Crystal record: Ni3CuSn2 (P6/mmm)

Ni3CuSn2 was derived from Ni3InSn2 (P6/mmm; itself a constructed crystal) by replacing In by Cu.

How was it computed?
We optimised the atoms and lattice with plane-wave r2SCAN in our DFT code, keeping the symmetry. For comparison we relaxed it with PBEsol (our DFT code).

Computing times, on virtual CPUs of a shared AMD EPYC server
Method | k-points | One run
r2SCAN (our DFT code) | 9×9×9 | 56 s on 1 CPU
PBEsol (our DFT code) | 9×9×9 | 28 s on 1 CPU
rSCAN (GPAW) | 9×9×9 | not given
HSE06 (our DFT code) | 7×7×7 | 58 s on 4 CPUs
HISS (our DFT code) | 7×7×7 | 55 s on 4 CPUs
PBEsol+DMFT (w2dynamics) | 12×12×12 | not given
One run is the wall time to compute the 6-atom cell from scratch, at fixed geometry with those k-points, plus any analysis of its bands, orbitals and charges, which differs between methods. DMFT's k-points and times are for primitive cells, which can have fewer atoms, and one run covers its bands and all the iterations of its loop.

The properties listed below are for a state with no moment on Ni. The plasma energy is the unscreened one, from the bands' slopes on the Fermi surface, which was sampled on a fine grid of its own, and not on the k-mesh. It is not the plasmon's energy, which is shifted by transitions between bands. Among metals that have been measured, Drude fits to optical data mostly come within 10% of such values for simple and noble metals. They are up to about 40% lower for transition metals and their compounds, and lower still for strongly correlated ones. The mean over directions is a root mean square, and can be far from the value in any one direction: here the values in the basal plane and along c differ by a factor of up to 2.1. The resistivity is only the part that phonons cause in a perfect, ordered crystal, by the Boltzmann equation with harmonic phonons and no thermal expansion. In tests, half of 74 compounds measured 1.1 to 2 times r2SCAN's value, or 1.2 to 2.1 times PBEsol's, in part from their defects. A quarter measured more, carbides often several times as much, and a few about a third less than was computed. The mean over directions is the inverse of the mean conductivity, and is near a polycrystal's value.

What does the calculation predict?
Property | Method and value
Formation energy (eV/atom) | r2SCAN gives 0.015, PBEsol gives −0.047
Volume per atom (Å³) | r2SCAN gives 15.87, PBEsol gives 15.67
Resistivity from phonons at 300 K (mean over directions), in μΩ cm | r2SCAN gives 7.45, PBEsol gives 7.54
Drude plasma energy (mean over directions), in eV | r2SCAN gives 4.63, PBEsol gives 4.56

It has no band gap in r2SCAN. It has none in HSE06 or HISS either. Dynamical mean-field theory (PBEsol+DMFT in w2dynamics; U = 8.5 eV and J = 0.93 eV on Ni d) describes the paramagnet at 600 K. Such results depend on U and J. The paramagnet is a Fermi liquid. It has a mass enhancement of 1.3 and no large unscreened d moment.

What is known of its stability?
At 0 K, r2SCAN finds no imaginary vibration in a supercell of 72 atoms.

Where are the atoms?
The crystal is hexagonal (P6/mmm). Its primitive cell in extended XYZ format, in Å:
6
Lattice="5.0967 0 0 -2.5483 4.4138 0 0 0 4.233" pbc="T T T"
Ni 2.548 0 0
Ni 1.274 2.207 0
Ni -1.274 2.207 0
Cu 0 0 0
Sn 0 2.943 2.117
Sn 2.548 1.471 2.117